Relaxed structures: Fd-3m Mg2GeO4(111) on Fm-3m Rb2Te(111)

2 cells of Mg2GeO4(111) on 2 of Rb2Te(111), with [1-10] along [10-1]; the film is strained by +3.3% and +3.3% in the plane and −1.6% along its normal. The learned potential PET-MAD placed the film on the substrate, for up to three pairs of terminations. DFT then relaxed up to 6 Å on each side of the interface, with the rest of the substrate held and the rest of the film rigid, and the same atoms of each slab alone.

The interface (16 Ge, 32 Mg, 64 O, 16 Rb and 8 Te atoms), relaxed in r2SCAN+rVV10:
136
Lattice="6.0023 0 0 0 10.3962 0 0 0 50.4" pbc="T T F"
Rb 6 3.47 7.018
Rb 2.999 8.668 7.018
Te 6 0.005 8.199
Te 2.999 5.203 8.199
Rb 3.005 1.74 9.466
Rb 0.004 6.938 9.466
Rb 0 0 11.901
Rb 3.001 5.198 11.901
Te 3.001 1.733 13.126
Te 0 6.931 13.126
Rb 0 3.465 14.351
Rb 3.001 8.664 14.351
Rb 3.001 1.733 16.802
Rb 0 6.931 16.802
Te 0 3.465 18.027
Te 3.001 8.664 18.027
Rb 0 0 19.252
Rb 3.001 5.198 19.252
Rb 0.171 3.447 21.721
Rb 2.92 8.602 21.866
Te 3.239 5.138 22.706
Te 5.87 0.007 23.045
Rb 3.073 1.773 24.163
Rb 0.429 6.617 24.366
Mg 3.199 5.098 25.518
Mg 4.763 9.381 25.608
Mg 0.241 1.362 25.674
O 3.256 8.413 26.223
O 1.834 0.521 26.315
O 0.498 3.146 26.273
O 3.63 3.315 26.28
O 4.897 5.623 26.332
O 0.315 8.492 26.336
O 4.739 0.637 26.513
O 1.79 5.821 26.49
Ge 1.834 9.229 26.916
Ge 5.123 3.995 26.999
Mg 2.162 2.427 27.378
Mg 4.904 7.315 27.428
Ge 1.89 5.783 28.202
Ge 4.854 0.571 28.281
O 0.357 1.425 28.706
O 3.376 1.467 28.75
O 1.934 4.039 28.715
O 0.388 6.625 28.75
O 3.408 6.621 28.723
O 1.883 9.222 28.707
O 4.861 9.233 28.708
O 4.977 4.012 28.765
Mg 1.871 0.576 29.86
Mg 0.441 3.15 29.89
Mg 3.401 3.175 29.915
Mg 4.907 5.772 29.912
Mg 3.399 8.348 29.87
Mg 0.377 8.363 29.873
O 1.907 2.295 31.038
O 4.908 7.493 31.038
O 4.913 2.286 31.074
O 0.417 4.895 31.075
O 3.367 4.918 31.061
O 1.912 7.484 31.074
O 0.366 10.117 31.061
O 3.418 10.093 31.075
Ge 4.894 0.571 31.639
Ge 1.893 5.769 31.639
Mg 4.901 4.032 32.235
Mg 1.9 9.231 32.235
Ge 1.907 2.296 32.829
Ge 4.908 7.494 32.829
O 1.887 0.58 33.393
O 4.894 0.572 33.431
O 0.432 3.147 33.406
O 3.382 3.171 33.394
O 1.892 5.77 33.431
O 4.888 5.779 33.393
O 3.433 8.345 33.406
O 0.381 8.369 33.394
Mg 4.901 2.3 34.57
Mg 0.4 4.898 34.569
Mg 3.401 4.899 34.569
Mg 1.899 7.498 34.57
Mg 0.4 10.097 34.569
Mg 3.401 10.096 34.569
O 0.417 1.429 35.744
O 3.367 1.453 35.73
O 1.912 4.018 35.743
O 4.908 4.028 35.707
O 3.418 6.627 35.744
O 0.366 6.651 35.73
O 1.907 9.226 35.707
O 4.913 9.216 35.743
Ge 1.893 2.303 36.308
Ge 4.894 7.501 36.308
Mg 4.901 0.567 36.904
Mg 1.9 5.765 36.904
Ge 4.908 4.029 37.498
Ge 1.907 9.227 37.498
O 1.892 2.304 38.1
O 4.888 2.313 38.062
O 0.381 4.904 38.063
O 3.433 4.879 38.075
O 1.887 7.511 38.062
O 4.894 7.503 38.1
O 0.432 10.078 38.075
O 3.382 10.102 38.063
Mg 0.396 6.65 39.199
Mg 3.365 1.449 39.298
Mg 0.399 1.469 39.292
Mg 1.942 4.013 39.297
Mg 3.425 6.639 39.263
Mg 4.843 9.204 39.268
O 3.312 8.351 40.342
O 1.844 0.498 40.373
O 0.438 3.2 40.395
O 3.519 3.242 40.413
O 1.937 5.748 40.409
O 4.969 5.873 40.364
O 0.294 8.302 40.359
O 4.866 0.54 40.5
Ge 1.801 9.114 40.741
Ge 5.034 4.173 40.756
Mg 5.182 7.377 41.95
Ge 1.99 5.857 42.213
Ge 4.744 0.424 42.292
Mg 1.68 0.794 42.324
Mg 3.301 3.177 42.398
O 4.867 4.183 42.513
O 1.667 9.338 42.479
O 3.477 6.627 42.752
O 3.369 1.368 42.899
O 0.742 6.785 42.919
O 4.609 9.202 42.89
O 0.047 1.409 43.018
O 1.881 4.229 42.965
Mg 0.291 3.292 43.237
Mg 2.917 8.307 43.374

The strained slab of Fd-3m Mg2GeO4(111) alone (16 Ge, 32 Mg and 64 O atoms), relaxed in r2SCAN+rVV10:
112
Lattice="6.0023 0 0 0 10.3962 0 0 0 30.72" pbc="T T F"
Mg 5.971 1.454 6.545
Mg 3.292 6.495 6.768
O 3.059 8.389 6.913
O 1.629 0.574 7.047
O 3.672 3.046 7.035
O 4.886 5.551 6.963
O 0.371 8.419 7.043
O 0.441 3.155 7.172
O 4.683 0.478 7.45
O 1.853 5.606 7.455
Mg 0.282 6.609 7.57
Mg 4.684 9.019 7.615
Ge 4.96 3.922 7.724
Ge 1.749 9.351 7.661
Mg 2.143 2.42 8.031
Ge 4.827 0.7 9.194
Ge 2.037 5.619 9.213
O 4.934 4.043 9.532
O 3.455 6.603 9.517
O 1.874 9.249 9.451
O 0.351 1.457 9.576
O 3.313 1.49 9.59
O 1.965 3.917 9.592
O 0.521 6.555 9.552
O 4.857 9.314 9.563
Mg 1.855 0.591 10.683
Mg 3.406 3.148 10.745
Mg 0.428 3.154 10.688
Mg 4.939 5.781 10.651
Mg 3.411 8.328 10.654
Mg 0.371 8.351 10.654
O 1.906 2.292 11.845
O 4.907 7.49 11.845
O 4.912 2.282 11.881
O 0.416 4.891 11.881
O 3.366 4.915 11.868
O 1.911 7.48 11.881
O 0.365 10.113 11.868
O 3.417 10.089 11.881
Ge 4.893 0.567 12.446
Ge 1.892 5.766 12.446
Mg 4.9 4.029 13.042
Mg 1.899 9.227 13.042
Ge 1.906 2.293 13.636
Ge 4.907 7.491 13.636
O 1.886 0.577 14.2
O 4.893 0.569 14.237
O 0.431 3.143 14.213
O 3.381 3.168 14.2
O 1.891 5.767 14.237
O 4.887 5.775 14.2
O 3.432 8.341 14.213
O 0.38 8.366 14.2
Mg 4.9 2.297 15.376
Mg 0.399 4.894 15.376
Mg 3.4 4.896 15.376
Mg 1.898 7.495 15.376
Mg 0.399 10.094 15.376
Mg 3.4 10.092 15.376
O 3.366 1.45 16.537
O 1.911 4.015 16.55
O 4.907 4.024 16.514
O 0.365 6.648 16.537
O 1.906 9.222 16.514
O 4.912 9.213 16.55
O 0.416 1.426 16.55
O 3.417 6.624 16.55
Ge 1.892 2.3 17.115
Ge 4.893 7.498 17.115
Mg 4.9 0.564 17.711
Mg 1.899 5.762 17.711
Ge 4.907 4.026 18.305
Ge 1.906 9.224 18.305
O 1.891 2.301 18.906
O 4.887 2.31 18.869
O 0.38 4.9 18.869
O 3.432 4.876 18.882
O 1.886 7.508 18.869
O 4.893 7.499 18.906
O 0.431 10.074 18.882
O 3.381 10.098 18.869
Mg 0.395 6.647 20.006
Mg 3.364 1.446 20.105
Mg 0.398 1.465 20.099
Mg 1.941 4.01 20.104
Mg 3.424 6.636 20.07
Mg 4.842 9.201 20.075
O 3.311 8.348 21.149
O 1.843 0.495 21.179
O 0.437 3.197 21.201
O 3.518 3.238 21.219
O 1.936 5.745 21.216
O 4.968 5.87 21.171
O 0.293 8.299 21.166
O 4.865 0.537 21.307
Ge 1.8 9.111 21.548
Ge 5.033 4.169 21.563
Mg 5.181 7.374 22.756
Ge 1.989 5.854 23.019
Ge 4.744 0.42 23.098
Mg 1.679 0.791 23.131
Mg 3.3 3.174 23.204
O 4.866 4.18 23.32
O 1.666 9.335 23.286
O 3.476 6.624 23.559
O 3.368 1.364 23.705
O 0.741 6.781 23.725
O 4.608 9.198 23.697
O 0.046 1.406 23.825
O 1.88 4.226 23.772
Mg 0.29 3.288 24.044
Mg 2.916 8.304 24.181

The interface (16 Ge, 32 Mg, 64 O, 16 Rb and 8 Te atoms), relaxed in r2SCAN+rVV10:
136
Lattice="6.0023 0 0 0 10.3962 0 0 0 51.84" pbc="T T F"
Rb 6 3.47 6.796
Rb 2.999 8.668 6.796
Te 6 0.005 7.977
Te 2.999 5.203 7.977
Rb 3.005 1.74 9.244
Rb 0.004 6.938 9.244
Rb 0 0 11.679
Rb 3.001 5.198 11.679
Te 3.001 1.733 12.905
Te 0 6.931 12.905
Rb 0 3.465 14.13
Rb 3.001 8.664 14.13
Rb 3.001 1.733 16.58
Rb 0 6.931 16.58
Te 0 3.465 17.805
Te 3.001 8.664 17.805
Rb 0 0 19.031
Rb 3.001 5.198 19.031
Rb 3.108 8.548 21.461
Rb 0.004 3.394 21.587
Te 0.105 10.327 22.553
Te 2.986 5.081 22.797
Rb 3.076 1.187 24.078
Rb 0.271 7.459 24.639
Mg 3.295 4.838 25.449
O 2.824 3.129 26.222
O 4.035 6.407 26.206
O 4.657 9.224 26.397
O 1.306 0.723 26.652
O 5.922 3.274 26.686
Ge 1.495 2.498 27.087
Ge 3.948 7.835 27.14
Mg 5.033 0.452 27.402
O 2.146 8.218 27.43
Ge 1.818 9.893 27.904
Ge 5.056 3.851 28.221
O 3.371 10.316 28.631
O 4.871 2.135 28.728
O 3.572 4.689 28.691
O 1.757 2.297 28.84
O 0.381 4.864 28.793
O 4.641 7.508 28.792
O 0.306 10.069 28.797
Mg 1.889 4.033 29.81
Mg 3.356 1.467 29.888
Mg 3.414 6.381 29.885
Mg 0.219 6.499 29.855
Mg 4.765 9.213 29.88
Mg 0.29 1.381 29.97
O 4.798 0.508 31.049
O 1.837 5.743 30.995
O 0.337 8.284 30.995
O 3.237 8.309 30.991
O 1.817 0.496 31.065
O 0.287 3.136 31.078
O 3.335 3.146 31.08
O 4.832 5.694 31.111
Ge 4.823 3.974 31.64
Ge 1.794 9.176 31.606
Mg 1.805 2.265 32.215
Mg 4.806 7.463 32.215
Ge 4.813 0.529 32.81
Ge 1.811 5.727 32.81
O 0.286 1.404 33.374
O 3.338 1.38 33.387
O 1.792 4.011 33.374
O 4.798 4.003 33.411
O 0.337 6.578 33.387
O 3.287 6.602 33.374
O 1.797 9.201 33.411
O 4.793 9.209 33.374
Mg 0.305 3.132 34.55
Mg 3.306 3.13 34.549
Mg 0.305 8.329 34.549
Mg 3.306 8.33 34.55
Mg 1.804 0.533 34.55
Mg 4.806 5.731 34.55
O 1.811 2.26 35.687
O 4.818 2.251 35.723
O 0.322 4.86 35.724
O 3.272 4.884 35.711
O 1.817 7.449 35.723
O 4.813 7.458 35.687
O 0.271 10.082 35.711
O 3.323 10.058 35.724
Ge 4.799 0.536 36.288
Ge 1.798 5.734 36.288
Mg 4.806 3.998 36.884
Mg 1.805 9.196 36.884
Ge 1.811 2.262 37.479
Ge 4.813 7.46 37.479
O 1.792 0.546 38.043
O 3.287 3.136 38.043
O 4.793 5.744 38.043
O 0.286 8.335 38.043
O 4.798 0.537 38.08
O 0.337 3.112 38.056
O 1.797 5.736 38.08
O 3.338 8.31 38.056
Mg 4.806 2.266 39.219
Mg 0.305 4.863 39.218
Mg 3.306 4.865 39.219
Mg 1.804 7.464 39.219
Mg 0.305 10.063 39.219
Mg 3.306 10.061 39.218
O 1.805 3.999 40.334
O 1.804 9.198 40.314
O 0.296 1.403 40.358
O 3.308 1.405 40.351
O 4.806 3.995 40.369
O 0.278 6.6 40.469
O 3.325 6.599 40.474
O 4.806 9.157 40.472
Ge 1.802 2.261 40.904
Ge 4.802 7.462 41.008
Mg 4.803 0.682 41.634
Mg 1.803 5.581 41.582
Ge 1.799 9.26 42.096
Ge 4.804 3.963 42.164
O 1.806 2.3 42.618
O 1.801 7.575 42.705
O 0.366 10.065 42.726
O 3.234 10.067 42.721
O 0.242 4.824 42.773
O 3.365 4.825 42.773
O 4.803 2.346 42.85
O 4.802 7.472 42.939
Mg 0.414 6.551 43.738
Mg 3.19 6.552 43.739
Mg 4.8 9.361 43.715
Mg 0.319 1.44 44.122
Mg 3.258 1.434 44.107
Mg 1.8 3.951 44.088
O 4.79 0.462 44.808
O 1.802 5.81 44.782
O 1.792 2.288 45.041

The strained slab of Fd-3m Mg2GeO4(111) alone (16 Ge, 32 Mg and 64 O atoms), relaxed in r2SCAN+rVV10:
112
Lattice="6.0023 0 0 0 10.3962 0 0 0 32" pbc="T T F"
O 3.863 6.433 6.571
O 2.773 3.108 6.664
O 4.594 9.265 6.833
O 1.294 0.582 7.074
O 5.937 3.112 7.103
Mg 2.877 4.952 7.055
Ge 1.514 2.316 7.472
Ge 3.977 7.84 7.511
Mg 5.006 0.467 7.781
O 2.181 8.094 8.096
Ge 1.809 9.798 8.36
Ge 5.147 3.78 8.594
O 3.608 4.687 8.93
O 0.456 4.859 9.111
O 3.354 10.311 9.062
O 4.865 2.134 9.193
O 4.704 7.477 9.177
O 0.288 10.06 9.226
O 1.751 2.263 9.256
Mg 1.878 3.999 10.238
Mg 0.231 6.513 10.194
Mg 3.345 1.44 10.3
Mg 3.403 6.455 10.275
Mg 4.764 9.202 10.251
Mg 0.296 1.343 10.38
O 1.85 5.729 11.378
O 0.352 8.265 11.399
O 3.252 8.293 11.392
O 1.823 0.482 11.484
O 4.799 0.493 11.452
O 0.301 3.138 11.47
O 3.341 3.154 11.462
O 4.834 5.672 11.457
Ge 4.832 3.969 12.031
Ge 1.802 9.159 12.002
Mg 1.819 2.25 12.608
Mg 4.82 7.448 12.608
Ge 4.827 0.513 13.203
Ge 1.826 5.712 13.203
O 0.301 1.388 13.767
O 3.353 1.364 13.779
O 1.806 3.996 13.767
O 4.813 3.987 13.804
O 0.352 6.562 13.779
O 3.302 6.586 13.767
O 1.812 9.185 13.804
O 4.807 9.194 13.767
Mg 1.819 0.517 14.943
Mg 0.319 3.116 14.943
Mg 3.321 3.115 14.942
Mg 4.82 5.715 14.943
Mg 0.32 8.313 14.942
Mg 3.32 8.315 14.943
O 1.826 2.245 16.08
O 4.832 2.236 16.116
O 0.336 4.845 16.117
O 3.286 4.868 16.103
O 1.831 7.434 16.116
O 4.827 7.443 16.08
O 3.337 10.043 16.117
O 0.285 10.066 16.103
Ge 4.814 0.521 16.681
Ge 1.812 5.719 16.681
Mg 4.82 3.982 17.277
Mg 1.819 9.181 17.277
Ge 1.826 2.246 17.872
Ge 4.827 7.444 17.872
O 1.806 0.53 18.435
O 0.352 3.097 18.448
O 3.302 3.121 18.436
O 4.807 5.729 18.435
O 0.301 8.319 18.436
O 3.353 8.295 18.448
O 4.813 0.522 18.473
O 1.812 5.72 18.473
Mg 4.82 2.25 19.612
Mg 0.32 4.848 19.611
Mg 3.32 4.849 19.611
Mg 1.819 7.448 19.612
Mg 0.319 10.047 19.611
Mg 3.321 10.046 19.611
O 3.323 1.389 20.744
O 1.819 3.984 20.726
O 1.818 9.183 20.707
O 0.31 1.387 20.751
O 4.82 3.979 20.762
O 0.292 6.585 20.862
O 3.339 6.583 20.867
O 4.82 9.141 20.865
Ge 1.817 2.245 21.297
Ge 4.817 7.446 21.401
Mg 4.818 0.666 22.027
Mg 1.817 5.566 21.975
Ge 1.814 9.245 22.489
Ge 4.818 3.948 22.557
O 1.82 2.284 23.011
O 1.816 7.56 23.098
O 0.38 10.05 23.119
O 3.248 10.052 23.114
O 4.817 2.33 23.243
O 0.256 4.809 23.166
O 3.379 4.81 23.166
O 4.816 7.457 23.332
Mg 0.428 6.536 24.131
Mg 3.205 6.536 24.132
Mg 4.814 9.345 24.107
Mg 0.333 1.425 24.515
Mg 3.272 1.418 24.5
Mg 1.815 3.936 24.48
O 4.804 0.446 25.201
O 1.816 5.794 25.174
O 1.806 2.272 25.433
